Relaxed surfaces of Ni3Ir13 (Amm2)

Miller indices refer to the conventional cell with roughly a = 5.5 Å, b = 8.7 Å, c = 9.4 Å. A slab's termination, or an adsorbate's site, needn't be the most stable one. Unless it was free, the lattice is the bulk crystal's, which may come from another functional.

A (001) slab (52 Ir and 12 Ni atoms), relaxed in r2SCAN with the first 32 atoms held:
64
Lattice="5.4244 0 0 0 17.2785 0 0 0 22.1238" pbc="T T F"
Ir 0 2.184 9.516
Ir 2.712 2.19 9.512
Ir 2.712 6.446 9.515
Ir 0 6.452 9.517
Ir 0 10.824 9.516
Ir 2.712 10.83 9.512
Ir 0 15.091 9.517
Ir 2.712 15.086 9.515
Ir 1.356 -0.001 10.281
Ir 4.068 -0.001 10.281
Ni 1.353 4.323 10.287
Ni 4.071 4.323 10.287
Ir 1.356 8.638 10.281
Ir 4.068 8.638 10.281
Ni 1.353 12.962 10.287
Ni 4.071 12.962 10.287
Ir 1.343 2.197 11.837
Ir 4.081 2.197 11.837
Ir 1.346 6.449 11.84
Ir 4.078 6.449 11.84
Ir 1.343 10.837 11.837
Ir 4.081 10.837 11.837
Ir 1.346 15.088 11.84
Ir 4.078 15.088 11.84
Ir 0 0.002 12.627
Ir 2.712 0.007 12.621
Ni 0 4.32 12.613
Ir 2.712 4.319 12.636
Ir 0 8.642 12.627
Ir 2.712 8.646 12.621
Ni 0 12.959 12.613
Ir 2.712 12.958 12.636
Ir 1.349 2.156 7.271
Ir 4.075 2.156 7.271
Ir 1.349 6.476 7.269
Ir 4.075 6.476 7.269
Ir 1.349 10.796 7.271
Ir 4.075 10.796 7.271
Ir 1.349 15.115 7.269
Ir 4.075 15.115 7.269
Ir 2.712 4.317 7.839
Ir 2.712 12.957 7.839
Ir 0 4.316 7.884
Ni 0 8.633 7.897
Ir 2.712 8.636 7.873
Ir 0 12.955 7.884
Ni 0 17.272 7.897
Ir 2.712 17.275 7.873
Ir 0 2.138 14.242
Ir 0 6.5 14.236
Ir 2.712 6.495 14.244
Ir 0 10.778 14.242
Ir 0 15.139 14.236
Ir 2.712 15.134 14.244
Ir 2.712 2.141 14.252
Ir 2.712 10.78 14.252
Ni 1.377 0.004 14.755
Ni 4.047 0.004 14.755
Ir 1.319 4.319 14.819
Ir 4.105 4.319 14.819
Ni 1.377 8.643 14.755
Ni 4.047 8.643 14.755
Ir 1.319 12.959 14.819
Ir 4.105 12.959 14.819

A (001) slab (52 Ir and 12 Ni atoms), relaxed in r2SCAN with the first 32 atoms held:
64
Lattice="5.4244 0 0 0 17.2785 0 0 0 22.1238" pbc="T T F"
Ir 1.349 2.156 6.021
Ir 4.075 2.156 6.021
Ir 1.349 6.476 6.019
Ir 4.075 6.476 6.019
Ir 1.349 10.796 6.021
Ir 4.075 10.796 6.021
Ir 1.349 15.115 6.019
Ir 4.075 15.115 6.019
Ir 0 4.316 6.634
Ir 2.712 4.317 6.589
Ni 0 8.633 6.647
Ir 2.712 8.636 6.623
Ir 0 12.955 6.634
Ir 2.712 12.957 6.589
Ni 0 17.272 6.647
Ir 2.712 17.275 6.623
Ir 0 2.184 8.266
Ir 2.712 2.19 8.262
Ir 2.712 6.446 8.265
Ir 0 6.452 8.267
Ir 0 10.824 8.266
Ir 2.712 10.83 8.262
Ir 0 15.091 8.267
Ir 2.712 15.086 8.265
Ir 1.356 -0.001 9.031
Ir 4.068 -0.001 9.031
Ni 1.353 4.323 9.037
Ni 4.071 4.323 9.037
Ir 1.356 8.638 9.031
Ir 4.068 8.638 9.031
Ni 1.353 12.962 9.037
Ni 4.071 12.962 9.037
Ir 1.338 2.192 10.573
Ir 4.087 2.192 10.573
Ir 1.341 6.451 10.575
Ir 4.084 6.451 10.575
Ir 1.338 10.832 10.573
Ir 4.087 10.832 10.573
Ir 1.341 15.09 10.575
Ir 4.084 15.09 10.575
Ni 0 4.317 11.235
Ni 0 12.956 11.235
Ir 0 0 11.319
Ir 2.712 0.005 11.347
Ir 2.712 4.319 11.304
Ir 0 8.639 11.319
Ir 2.712 8.645 11.347
Ir 2.712 12.958 11.304
Ir 0 2.13 12.961
Ir 2.712 2.145 12.97
Ir 0 6.507 12.959
Ir 2.712 6.488 12.963
Ir 0 10.769 12.961
Ir 2.712 10.784 12.97
Ir 0 15.147 12.959
Ir 2.712 15.127 12.963
Ni 1.38 0.001 13.477
Ni 4.045 0.001 13.477
Ir 1.312 4.318 13.498
Ir 4.113 4.318 13.498
Ni 1.38 8.641 13.477
Ni 4.045 8.641 13.477
Ir 1.312 12.958 13.498
Ir 4.113 12.958 13.498

A (001) slab with H added as an adsorbate (1 H, 52 Ir and 12 Ni atoms), relaxed in r2SCAN with the first 32 atoms held:
65
Lattice="5.4244 0 0 0 17.2785 0 0 0 22.1238" pbc="T T F"
Ni 1.377 0.004 6.119
Ni 4.047 0.004 6.119
Ir 1.319 4.319 6.055
Ir 4.105 4.319 6.055
Ni 1.377 8.643 6.119
Ni 4.047 8.643 6.119
Ir 1.319 12.959 6.055
Ir 4.105 12.959 6.055
Ir 0 2.138 6.632
Ir 2.712 2.141 6.622
Ir 0 6.5 6.637
Ir 2.712 6.495 6.63
Ir 0 10.778 6.632
Ir 2.712 10.78 6.622
Ir 0 15.139 6.637
Ir 2.712 15.134 6.63
Ir 0 0.002 8.247
Ir 2.712 4.319 8.238
Ir 0 8.642 8.247
Ir 2.712 12.958 8.238
Ir 2.712 0.007 8.253
Ni 0 4.32 8.261
Ir 2.712 8.646 8.253
Ni 0 12.959 8.261
Ir 1.343 2.197 9.037
Ir 4.081 2.197 9.037
Ir 1.346 6.449 9.034
Ir 4.078 6.449 9.034
Ir 1.343 10.837 9.037
Ir 4.081 10.837 9.037
Ir 1.346 15.088 9.034
Ir 4.078 15.088 9.034
Ir 1.36 0.001 10.591
Ir 4.064 0.001 10.591
Ni 1.342 4.323 10.553
Ni 4.083 4.323 10.553
Ir 1.361 8.643 10.596
Ir 4.063 8.642 10.596
Ni 1.338 12.962 10.552
Ni 4.086 12.962 10.552
Ir 0 2.198 11.317
Ir 2.712 2.237 11.311
Ir 0 6.444 11.326
Ir 2.712 6.414 11.313
Ir 0 10.848 11.318
Ir 2.712 10.883 11.308
Ir 2.712 15.038 11.309
Ir 0 15.084 11.316
Ni 0 -0.001 12.946
Ir 0 4.31 12.939
Ni 0 8.655 12.919
Ir 2.712 0.001 12.971
Ir 2.713 4.324 13.004
Ir 2.713 8.646 12.974
Ir 0 12.966 12.957
Ir 2.712 12.966 13.013
Ir 1.355 2.158 13.572
Ir 4.069 2.158 13.572
Ir 1.361 6.476 13.609
Ir 4.066 6.477 13.61
Ir 1.355 10.803 13.569
Ir 4.07 10.803 13.569
Ir 1.353 15.125 13.575
Ir 4.071 15.125 13.575
H 5.422 6.862 14.7

A (001) slab with H added as an adsorbate (1 H, 52 Ir and 12 Ni atoms, net moment 0.2 μB), relaxed in r2SCAN with the first 32 atoms held:
65
Lattice="5.4244 0 0 0 17.2785 0 0 0 22.1238" pbc="T T F"
Ir 1.349 2.156 6.021
Ir 4.075 2.156 6.021
Ir 1.349 6.476 6.019
Ir 4.075 6.476 6.019
Ir 1.349 10.796 6.021
Ir 4.075 10.796 6.021
Ir 1.349 15.115 6.019
Ir 4.075 15.115 6.019
Ir 0 4.316 6.634
Ir 2.712 4.317 6.589
Ni 0 8.633 6.647
Ir 2.712 8.636 6.623
Ir 0 12.955 6.634
Ir 2.712 12.957 6.589
Ni 0 17.272 6.647
Ir 2.712 17.275 6.623
Ir 0 2.184 8.266
Ir 2.712 2.19 8.262
Ir 2.712 6.446 8.265
Ir 0 6.452 8.267
Ir 0 10.824 8.266
Ir 2.712 10.83 8.262
Ir 0 15.091 8.267
Ir 2.712 15.086 8.265
Ir 1.356 -0.001 9.031
Ir 4.068 -0.001 9.031
Ni 1.353 4.323 9.037
Ni 4.071 4.323 9.037
Ir 1.356 8.638 9.031
Ir 4.068 8.638 9.031
Ni 1.353 12.962 9.037
Ni 4.071 12.962 9.037
Ir 1.341 2.197 10.576
Ir 4.083 2.197 10.576
Ir 1.344 6.445 10.576
Ir 4.081 6.445 10.576
Ir 1.34 10.832 10.572
Ir 4.085 10.832 10.572
Ir 1.343 15.089 10.573
Ir 4.082 15.089 10.573
Ni 0 4.317 11.231
Ni 0 12.956 11.243
Ir 0 0.003 11.32
Ir 2.712 0.001 11.349
Ir 2.712 4.321 11.338
Ir 0 8.635 11.32
Ir 2.712 8.646 11.349
Ir 2.712 12.958 11.307
Ir 0 2.145 12.961
Ir 2.712 2.124 12.961
Ir 0 6.492 12.958
Ir 2.712 6.512 12.954
Ir 0 10.774 12.96
Ir 2.712 10.784 12.973
Ir 0 15.142 12.958
Ir 2.712 15.127 12.964
Ni 1.372 0.001 13.473
Ni 4.052 0.001 13.473
Ni 1.37 8.642 13.474
Ni 4.054 8.642 13.474
Ir 1.315 12.958 13.505
Ir 4.11 12.958 13.505
Ir 1.317 4.318 13.566
Ir 4.108 4.318 13.566
H 2.712 4.335 14.684

A (001) slab with H added as an adsorbate (1 H, 52 Ir and 12 Ni atoms), relaxed in r2SCAN with the first 32 atoms held:
65
Lattice="5.4244 0 0 0 17.2785 0 0 0 22.1238" pbc="T T F"
Ir 1.349 2.156 6.021
Ir 4.075 2.156 6.021
Ir 1.349 6.476 6.019
Ir 4.075 6.476 6.019
Ir 1.349 10.796 6.021
Ir 4.075 10.796 6.021
Ir 1.349 15.115 6.019
Ir 4.075 15.115 6.019
Ir 0 4.316 6.634
Ir 2.712 4.317 6.589
Ni 0 8.633 6.647
Ir 2.712 8.636 6.623
Ir 0 12.955 6.634
Ir 2.712 12.957 6.589
Ni 0 17.272 6.647
Ir 2.712 17.275 6.623
Ir 0 2.184 8.266
Ir 2.712 2.19 8.262
Ir 2.712 6.446 8.265
Ir 0 6.452 8.267
Ir 0 10.824 8.266
Ir 2.712 10.83 8.262
Ir 0 15.091 8.267
Ir 2.712 15.086 8.265
Ir 1.356 -0.001 9.031
Ir 4.068 -0.001 9.031
Ni 1.353 4.323 9.037
Ni 4.071 4.323 9.037
Ir 1.356 8.638 9.031
Ir 4.068 8.638 9.031
Ni 1.353 12.962 9.037
Ni 4.071 12.962 9.037
Ir 1.338 2.194 10.579
Ir 4.083 2.204 10.576
Ir 1.341 6.448 10.579
Ir 4.081 6.438 10.576
Ir 1.34 10.829 10.573
Ir 4.083 10.83 10.572
Ir 1.343 15.092 10.573
Ir 4.08 15.091 10.573
Ni 5.423 12.955 11.239
Ir 5.422 0.001 11.319
Ni 0.004 4.317 11.257
Ir 2.696 4.32 11.318
Ir 5.422 8.636 11.319
Ir 2.71 12.959 11.306
Ir 2.713 0.008 11.351
Ir 2.712 8.641 11.351
Ir 5.414 2.136 12.963
Ir 2.71 2.152 12.969
Ir 2.711 6.482 12.961
Ir 5.414 6.5 12.961
Ir 2.712 10.782 12.971
Ir 5.424 10.772 12.961
Ir -0.001 15.143 12.958
Ir 2.712 15.129 12.962
Ni 1.374 0.01 13.471
Ni 4.045 0.005 13.478
Ir 1.298 4.318 13.515
Ni 1.374 8.632 13.474
Ni 4.046 8.636 13.477
Ir 1.312 12.957 13.501
Ir 4.112 12.958 13.501
Ir 4.131 4.317 13.598
H 4.008 4.329 15.173

A (001) slab with O added as an adsorbate (52 Ir, 12 Ni and 1 O atoms, net moment 0.2 μB), relaxed in r2SCAN with the first 32 atoms held:
65
Lattice="5.4244 0 0 0 17.2785 0 0 0 22.1238" pbc="T T F"
Ir 1.349 2.156 6.021
Ir 4.075 2.156 6.021
Ir 1.349 6.476 6.019
Ir 4.075 6.476 6.019
Ir 1.349 10.796 6.021
Ir 4.075 10.796 6.021
Ir 1.349 15.115 6.019
Ir 4.075 15.115 6.019
Ir 0 4.316 6.634
Ir 2.712 4.317 6.589
Ni 0 8.633 6.647
Ir 2.712 8.636 6.623
Ir 0 12.955 6.634
Ir 2.712 12.957 6.589
Ni 0 17.272 6.647
Ir 2.712 17.275 6.623
Ir 0 2.184 8.266
Ir 2.712 2.19 8.262
Ir 2.712 6.446 8.265
Ir 0 6.452 8.267
Ir 0 10.824 8.266
Ir 2.712 10.83 8.262
Ir 0 15.091 8.267
Ir 2.712 15.086 8.265
Ir 1.356 -0.001 9.031
Ir 4.068 -0.001 9.031
Ni 1.353 4.323 9.037
Ni 4.071 4.323 9.037
Ir 1.356 8.638 9.031
Ir 4.068 8.638 9.031
Ni 1.353 12.962 9.037
Ni 4.071 12.962 9.037
Ir 1.325 2.19 10.571
Ir 4.1 2.19 10.571
Ir 1.346 6.455 10.572
Ir 4.078 6.455 10.572
Ir 1.339 10.835 10.569
Ir 4.086 10.835 10.569
Ir 1.346 15.092 10.573
Ir 4.079 15.092 10.573
Ni 0 4.325 11.22
Ni 0 12.956 11.245
Ir 2.712 0.015 11.345
Ir 2.712 4.284 11.295
Ir 0 8.642 11.317
Ir 2.712 8.646 11.346
Ir 2.712 12.958 11.31
Ir 0 17.273 11.345
Ir 0 2.166 12.921
Ir 0 6.511 12.95
Ir 0 15.11 12.946
Ir 2.712 15.103 12.936
Ir 2.712 6.499 12.958
Ir 0 10.762 12.965
Ir 2.712 10.78 12.967
Ir 2.712 2.15 13.156
Ir 1.329 4.335 13.484
Ir 4.095 4.335 13.484
Ni 1.379 8.646 13.479
Ni 4.045 8.646 13.479
Ir 1.318 12.939 13.516
Ir 4.106 12.939 13.516
Ni 1.306 17.22 13.558
Ni 4.118 17.22 13.558
O 2.712 0.732 14.486

A (001) slab with O added as an adsorbate (52 Ir, 12 Ni and 1 O atoms, net moment 1.8 μB), relaxed in r2SCAN with the first 32 atoms held:
65
Lattice="5.4244 0 0 0 17.2785 0 0 0 22.1238" pbc="T T F"
Ni 1.377 0.004 6.119
Ni 4.047 0.004 6.119
Ir 1.319 4.319 6.055
Ir 4.105 4.319 6.055
Ni 1.377 8.643 6.119
Ni 4.047 8.643 6.119
Ir 1.319 12.959 6.055
Ir 4.105 12.959 6.055
Ir 0 2.138 6.632
Ir 2.712 2.141 6.622
Ir 0 6.5 6.637
Ir 2.712 6.495 6.63
Ir 0 10.778 6.632
Ir 2.712 10.78 6.622
Ir 0 15.139 6.637
Ir 2.712 15.134 6.63
Ir 0 0.002 8.247
Ir 2.712 4.319 8.238
Ir 0 8.642 8.247
Ir 2.712 12.958 8.238
Ir 2.712 0.007 8.253
Ni 0 4.32 8.261
Ir 2.712 8.646 8.253
Ni 0 12.959 8.261
Ir 1.343 2.197 9.037
Ir 4.081 2.197 9.037
Ir 1.346 6.449 9.034
Ir 4.078 6.449 9.034
Ir 1.343 10.837 9.037
Ir 4.081 10.837 9.037
Ir 1.346 15.088 9.034
Ir 4.078 15.088 9.034
Ni 1.343 4.315 10.552
Ni 4.082 4.315 10.552
Ir 1.359 8.641 10.589
Ir 4.066 8.641 10.589
Ni 1.336 12.958 10.553
Ni 4.089 12.958 10.553
Ir 1.357 17.272 10.591
Ir 4.068 17.272 10.591
Ir 0 2.197 11.3
Ir 2.712 2.191 11.336
Ir 0 6.449 11.311
Ir 2.712 6.404 11.303
Ir 0 10.839 11.321
Ir 2.712 10.868 11.309
Ir 2.712 15.028 11.304
Ir 0 15.092 11.331
Ir 0 4.344 12.917
Ni 0 8.636 12.947
Ir 2.712 4.341 12.968
Ir 2.712 8.639 12.973
Ir 0 12.942 12.96
Ir 2.712 12.932 13.003
Ir 2.712 17.242 12.959
Ni 0 17.24 13.136
Ir 1.443 2.188 13.634
Ir 3.981 2.188 13.634
Ir 1.347 6.495 13.574
Ir 4.077 6.495 13.574
Ir 1.35 10.784 13.578
Ir 4.074 10.784 13.578
Ir 1.367 15.084 13.576
Ir 4.058 15.084 13.576
O 0 1.234 14.594

A (001) slab with O added as an adsorbate (52 Ir, 12 Ni and 1 O atoms, net moment 0.2 μB), relaxed in r2SCAN with the first 32 atoms held:
65
Lattice="5.4244 0 0 0 17.2785 0 0 0 22.1238" pbc="T T F"
Ir 1.349 2.156 6.021
Ir 4.075 2.156 6.021
Ir 1.349 6.476 6.019
Ir 4.075 6.476 6.019
Ir 1.349 10.796 6.021
Ir 4.075 10.796 6.021
Ir 1.349 15.115 6.019
Ir 4.075 15.115 6.019
Ir 0 4.316 6.634
Ir 2.712 4.317 6.589
Ni 0 8.633 6.647
Ir 2.712 8.636 6.623
Ir 0 12.955 6.634
Ir 2.712 12.957 6.589
Ni 0 17.272 6.647
Ir 2.712 17.275 6.623
Ir 0 2.184 8.266
Ir 2.712 2.19 8.262
Ir 2.712 6.446 8.265
Ir 0 6.452 8.267
Ir 0 10.824 8.266
Ir 2.712 10.83 8.262
Ir 0 15.091 8.267
Ir 2.712 15.086 8.265
Ir 1.356 -0.001 9.031
Ir 4.068 -0.001 9.031
Ni 1.353 4.323 9.037
Ni 4.071 4.323 9.037
Ir 1.356 8.638 9.031
Ir 4.068 8.638 9.031
Ni 1.353 12.962 9.037
Ni 4.071 12.962 9.037
Ir 1.335 2.204 10.573
Ir 4.09 2.204 10.573
Ir 1.348 6.447 10.575
Ir 4.077 6.447 10.575
Ir 1.337 10.837 10.572
Ir 4.088 10.837 10.572
Ir 1.341 15.096 10.575
Ir 4.084 15.096 10.575
Ni 0 4.321 11.249
Ni 0 12.961 11.24
Ir 0 0.009 11.322
Ir 2.712 0.015 11.35
Ir 2.712 4.329 11.32
Ir 0 8.618 11.339
Ir 2.712 8.654 11.333
Ir 2.712 12.966 11.303
Ir 0 2.131 12.946
Ir 2.712 2.151 12.973
Ir 0 6.527 12.987
Ir 2.712 6.528 12.955
Ir 0 10.79 12.955
Ir 2.712 10.797 12.968
Ir 2.712 15.135 12.968
Ir 0 15.151 12.958
Ni 1.378 0.001 13.483
Ni 4.047 0.001 13.483
Ni 1.39 8.672 13.47
Ni 4.035 8.672 13.47
Ir 1.318 12.97 13.504
Ir 4.106 12.97 13.504
Ir 1.45 4.3 13.605
Ir 3.975 4.3 13.605
O 0 5.234 14.618

A (001) slab (52 Ir and 12 Ni atoms), relaxed in r2SCAN with the first 32 atoms held:
64
Lattice="5.4244 0 0 0 17.2785 0 0 0 22.1238" pbc="T T F"
Ni 1.377 0.004 6.119
Ni 4.047 0.004 6.119
Ir 1.319 4.319 6.055
Ir 4.105 4.319 6.055
Ni 1.377 8.643 6.119
Ni 4.047 8.643 6.119
Ir 1.319 12.959 6.055
Ir 4.105 12.959 6.055
Ir 0 2.138 6.632
Ir 2.712 2.141 6.622
Ir 0 6.5 6.637
Ir 2.712 6.495 6.63
Ir 0 10.778 6.632
Ir 2.712 10.78 6.622
Ir 0 15.139 6.637
Ir 2.712 15.134 6.63
Ir 0 0.002 8.247
Ir 2.712 4.319 8.238
Ir 0 8.642 8.247
Ir 2.712 12.958 8.238
Ir 2.712 0.007 8.253
Ni 0 4.32 8.261
Ir 2.712 8.646 8.253
Ni 0 12.959 8.261
Ir 1.343 2.197 9.037
Ir 4.081 2.197 9.037
Ir 1.346 6.449 9.034
Ir 4.078 6.449 9.034
Ir 1.343 10.837 9.037
Ir 4.081 10.837 9.037
Ir 1.346 15.088 9.034
Ir 4.078 15.088 9.034
Ir 1.36 0.002 10.593
Ir 4.065 0.002 10.593
Ni 1.338 4.321 10.551
Ni 4.086 4.321 10.551
Ir 1.36 8.642 10.593
Ir 4.065 8.642 10.593
Ni 1.338 12.961 10.551
Ni 4.087 12.961 10.551
Ir 0 2.204 11.32
Ir 2.712 2.238 11.312
Ir 0 6.443 11.316
Ir 2.712 6.399 11.309
Ir 0 10.843 11.32
Ir 2.712 10.877 11.312
Ir 2.712 15.038 11.309
Ir 0 15.082 11.316
Ni 0 0.001 12.945
Ni 0 8.64 12.946
Ir 2.712 0.002 12.971
Ir 0 4.322 12.954
Ir 2.712 4.323 13.011
Ir 2.712 8.641 12.97
Ir 0 12.962 12.955
Ir 2.712 12.962 13.011
Ir 1.353 2.162 13.573
Ir 4.071 2.162 13.573
Ir 1.353 6.484 13.573
Ir 4.071 6.484 13.573
Ir 1.353 10.8 13.573
Ir 4.072 10.8 13.573
Ir 1.353 15.123 13.573
Ir 4.071 15.123 13.573
